Relaxed point defects in CuCNS (P63mc)

Each is one defect in a periodic cell, named by the atoms that it adds and removes. Nearby atoms may have rearranged, and its site needn't be the most stable one. Unless it was free, the lattice is the bulk crystal's, which may come from another functional.

Sn in place of one S atom (C14Cu14N14S13Sn, charge -2), loosely relaxed in r2SCAN:
56
Lattice="1.8945 9.8439 0 -7.5778 6.5626 0 -1.8945 3.2813 10.9145" pbc="T T T"
Cu -1.868 5.457 0.002
Cu -0.026 8.732 0.007
Cu -5.688 12.023 0.003
Cu -1.863 11.998 0.006
N -0.05 2.239 1.794
N -5.61 5.419 1.766
N -1.872 5.53 1.88
N -0.075 8.743 1.885
N -3.717 8.821 1.874
N -1.923 11.933 1.886
N -5.651 12.026 1.886
C -5.572 5.381 2.941
C -7.634 8.754 2.966
C -3.693 8.809 3.047
C -1.938 5.542 3.051
C -0.054 8.681 3.056
C -2.004 11.938 3.056
C -5.663 12.115 3.055
S -3.665 15.261 4.581
S -1.954 5.511 4.693
S -0.01 8.688 4.697
S -3.748 8.773 4.688
S -2.049 11.941 4.697
S -5.717 12.191 4.696
Sn -7.62 8.738 5.144
Cu -3.736 4.266 5.424
Cu -1.908 7.675 5.447
Cu -5.583 14.388 5.42
Cu -3.989 10.905 5.45
Cu -5.525 7.524 5.569
Cu -0.243 10.829 5.606
Cu -7.564 11.16 5.58
N -1.896 7.682 7.325
N -3.949 10.93 7.329
N -1.885 14.094 7.303
N -5.581 14.356 7.305
N -5.159 7.319 7.404
N -0.555 10.639 7.45
N -7.558 11.547 7.419
C -1.884 7.693 8.494
C -3.876 10.93 8.497
C -1.894 14.134 8.473
C -5.624 14.3 8.474
C -5.323 7.427 8.563
C -0.349 10.751 8.601
C -7.546 11.323 8.573
S -1.876 7.657 10.148
S -3.798 10.928 10.149
S -5.671 14.24 10.128
S -1.88 14.189 10.127
S -5.625 7.615 10.182
S -7.553 10.968 10.188
S -7.584 17.497 10.21
Cu -1.912 5.451 10.843
Cu -7.536 8.753 10.793
Cu -5.677 12.069 10.913

Sn in place of one S atom (C14Cu14N14S13Sn, atomic moments summing to 1.3 μB), loosely relaxed in r2SCAN:
56
Lattice="1.8945 9.8439 0 -7.5778 6.5626 0 -1.8945 3.2813 10.9145" pbc="T T T"
Cu -1.84 5.463 0.001
N -0.051 2.21 1.707
N -5.654 5.475 1.87
N -1.839 5.505 1.878
N -3.767 8.78 1.871
N -0.031 8.789 1.877
N -1.881 11.944 1.868
N -5.673 11.996 1.877
C -7.625 8.739 2.873
C -5.659 5.459 3.04
C -1.887 5.514 3.046
C -3.779 8.78 3.041
C -0.019 8.753 3.046
C -5.686 12.03 3.046
C -1.916 11.96 3.037
S -1.971 5.524 4.696
S -0.003 8.682 4.696
S -3.777 8.801 4.693
S -1.956 12.015 4.688
S -5.694 12.061 4.698
S -3.777 15.263 4.689
Sn -7.587 8.748 5.056
Cu -3.789 4.34 5.411
Cu -1.923 7.701 5.445
Cu -5.415 7.486 5.544
Cu -3.832 10.969 5.452
Cu -7.625 11.249 5.548
Cu -5.667 14.233 5.454
Cu -0.299 10.747 5.569
N -1.901 7.712 7.313
N -3.851 10.95 7.334
N -1.901 14.157 7.285
N -5.661 14.252 7.331
N -5.373 7.456 7.426
N -0.343 10.749 7.447
N -7.58 11.291 7.414
C -1.887 7.706 8.482
C -3.818 10.943 8.504
C -5.665 14.242 8.501
C -1.911 14.167 8.455
C -5.496 7.539 8.588
C -0.181 10.833 8.603
C -7.549 11.123 8.572
S -1.869 7.664 10.13
S -1.883 14.19 10.105
S -5.651 7.642 10.229
S -7.544 10.935 10.207
S -3.793 10.934 10.158
S -5.669 14.232 10.153
S -7.563 17.505 10.239
Cu -1.906 5.474 10.758
Cu -7.557 8.756 10.904
Cu -1.914 12.026 10.913
Cu -5.67 12.063 10.906
Cu -7.575 15.297 10.912
Cu -3.756 15.271 10.903

Sn in place of one S atom (C14Cu14N14S13Sn, charge +2), loosely relaxed in r2SCAN:
56
Lattice="1.8945 9.8439 0 -7.5778 6.5626 0 -1.8945 3.2813 10.9145" pbc="T T T"
N -0.022 2.19 1.773
N -5.696 5.498 1.876
N -1.846 5.524 1.87
N -3.8 8.747 1.863
N -0.036 8.819 1.867
N -5.71 11.988 1.863
N -1.884 11.99 1.867
C -7.574 8.728 2.938
C -5.732 5.484 3.042
C -1.87 5.535 3.037
C -3.825 8.753 3.03
C -0.029 8.814 3.034
C -5.723 11.98 3.03
C -1.875 12.022 3.034
S -1.959 5.537 4.696
S -3.82 8.829 4.688
S 0.009 8.757 4.695
S -5.674 11.952 4.691
S -1.888 12.122 4.694
S -3.914 15.273 4.704
Sn -7.551 8.71 5.131
Cu -3.855 4.468 5.449
Cu -1.919 7.761 5.439
Cu -3.73 11.013 5.447
Cu -5.765 14.101 5.446
Cu -7.607 11.376 5.547
Cu -5.256 7.39 5.583
Cu -0.407 10.743 5.588
N -3.809 4.404 7.312
N -1.911 7.714 7.313
N -3.789 10.966 7.322
N -5.736 14.181 7.321
N -5.449 7.516 7.433
N -0.225 10.868 7.434
N -7.612 11.103 7.389
C -1.903 7.693 8.481
C -3.79 10.957 8.491
C -5.712 14.204 8.491
C -1.912 14.227 8.48
C -5.567 7.587 8.596
C -0.113 10.902 8.599
C -7.59 11.016 8.555
S -1.9 7.662 10.132
S -3.798 10.943 10.145
S -5.692 14.231 10.144
S -1.9 14.206 10.13
S -5.682 7.649 10.235
S -7.573 10.942 10.196
S -7.577 17.51 10.238
Cu -1.937 5.476 10.825
Cu -7.572 8.755 10.907
Cu -3.767 8.763 10.913
Cu -1.925 12.041 10.91
Cu -5.676 12.056 10.907
Cu -7.593 15.302 10.908
Cu -3.793 15.255 10.908

Sn in place of one S atom (C14Cu14N14S13Sn, charge -1, atomic moments summing to 0.6 μB), relaxed in r2SCAN:
56
Lattice="1.8945 9.8439 0 -7.5778 6.5626 0 -1.8945 3.2813 10.9145" pbc="T T T"
Cu -1.826 5.458 0.001
Cu -0.014 8.745 0.01
Cu -3.754 8.782 0.012
Cu -5.643 11.998 0.067
N -0.068 2.227 1.769
N -5.6 5.408 1.84
N -1.84 5.539 1.88
N -3.739 8.799 1.894
N -0.046 8.798 1.889
N -1.888 11.922 1.877
N -5.672 11.994 1.937
C -7.638 8.746 2.938
C -5.605 5.36 3.012
C -1.915 5.584 3.047
C -1.959 11.941 3.046
C -3.747 8.795 3.065
C -0.012 8.784 3.059
C -5.722 12.03 3.106
S -2.013 5.64 4.689
S -3.806 8.782 4.711
S 0.038 8.766 4.705
S -2.043 11.992 4.691
S -5.8 12.066 4.749
S -3.724 15.184 4.654
Sn -7.611 8.722 5.105
Cu -3.708 4.316 5.433
Cu -1.887 7.812 5.448
Cu -5.654 14.253 5.447
Cu -3.929 10.946 5.455
Cu -5.551 7.459 5.555
Cu -0.339 10.832 5.623
Cu -7.771 11.166 5.573
N -1.851 7.763 7.323
N -3.899 10.954 7.339
N -1.842 14.111 7.304
N -5.651 14.277 7.331
N -5.21 7.327 7.414
N -7.627 11.414 7.432
N -0.408 10.733 7.491
C -1.845 7.736 8.492
C -3.839 10.946 8.508
C -1.865 14.141 8.473
C -5.661 14.258 8.501
C -5.367 7.448 8.57
C -0.214 10.816 8.643
C -7.567 11.205 8.583
S -1.842 7.665 10.144
S -1.859 14.193 10.124
S -5.602 7.619 10.2
S -7.533 10.947 10.215
S -3.776 10.931 10.16
S -5.653 14.23 10.155
S -7.551 17.494 10.272
Cu -1.887 5.478 10.827
Cu -7.498 8.749 10.867
Cu -3.743 15.275 10.913

Sn in place of one S atom (C14Cu14N14S13Sn, charge +1, atomic moments summing to 0.6 μB), loosely relaxed in r2SCAN:
56
Lattice="1.8945 9.8439 0 -7.5778 6.5626 0 -1.8945 3.2813 10.9145" pbc="T T T"
N -0.06 2.206 1.74
N -5.673 5.46 1.876
N -1.842 5.546 1.873
N -3.789 8.767 1.872
N -0.025 8.832 1.871
N -5.711 11.982 1.869
N -1.886 11.951 1.868
C -7.62 8.739 2.905
C -5.692 5.431 3.044
C -1.883 5.579 3.04
C -3.809 8.767 3.04
C 0.007 8.832 3.038
C -5.738 11.969 3.036
C -1.901 11.979 3.035
S -1.987 5.633 4.694
S -3.816 8.794 4.698
S 0.088 8.776 4.696
S -5.74 11.946 4.697
S -1.961 12.085 4.69
S -3.825 15.229 4.7
Sn -7.625 8.731 5.104
Cu -3.776 4.426 5.431
Cu -1.865 7.835 5.439
Cu -5.675 14.107 5.446
Cu -5.44 7.473 5.538
Cu -3.807 10.977 5.452
Cu -7.698 11.299 5.542
Cu -0.464 10.724 5.612
N -1.875 7.77 7.311
N -3.819 10.964 7.333
N -5.715 14.182 7.325
N -1.885 14.197 7.298
N -5.395 7.464 7.429
N -7.61 11.189 7.408
N -0.254 10.833 7.458
C -1.882 7.737 8.479
C -3.808 10.958 8.502
C -5.701 14.205 8.495
C -1.901 14.193 8.467
C -5.518 7.548 8.59
C -0.128 10.884 8.62
C -7.579 11.063 8.571
S -1.893 7.68 10.13
S -5.689 14.229 10.148
S -1.891 14.206 10.117
S -5.658 7.631 10.233
S -7.565 10.943 10.211
S -3.796 10.943 10.156
S -7.577 17.512 10.258
Cu -1.927 5.499 10.8
Cu -7.552 8.753 10.903
Cu -3.772 8.757 10.913
Cu -1.927 12.05 10.913
Cu -5.672 12.058 10.906
Cu -7.588 15.303 10.906
Cu -3.773 15.252 10.906
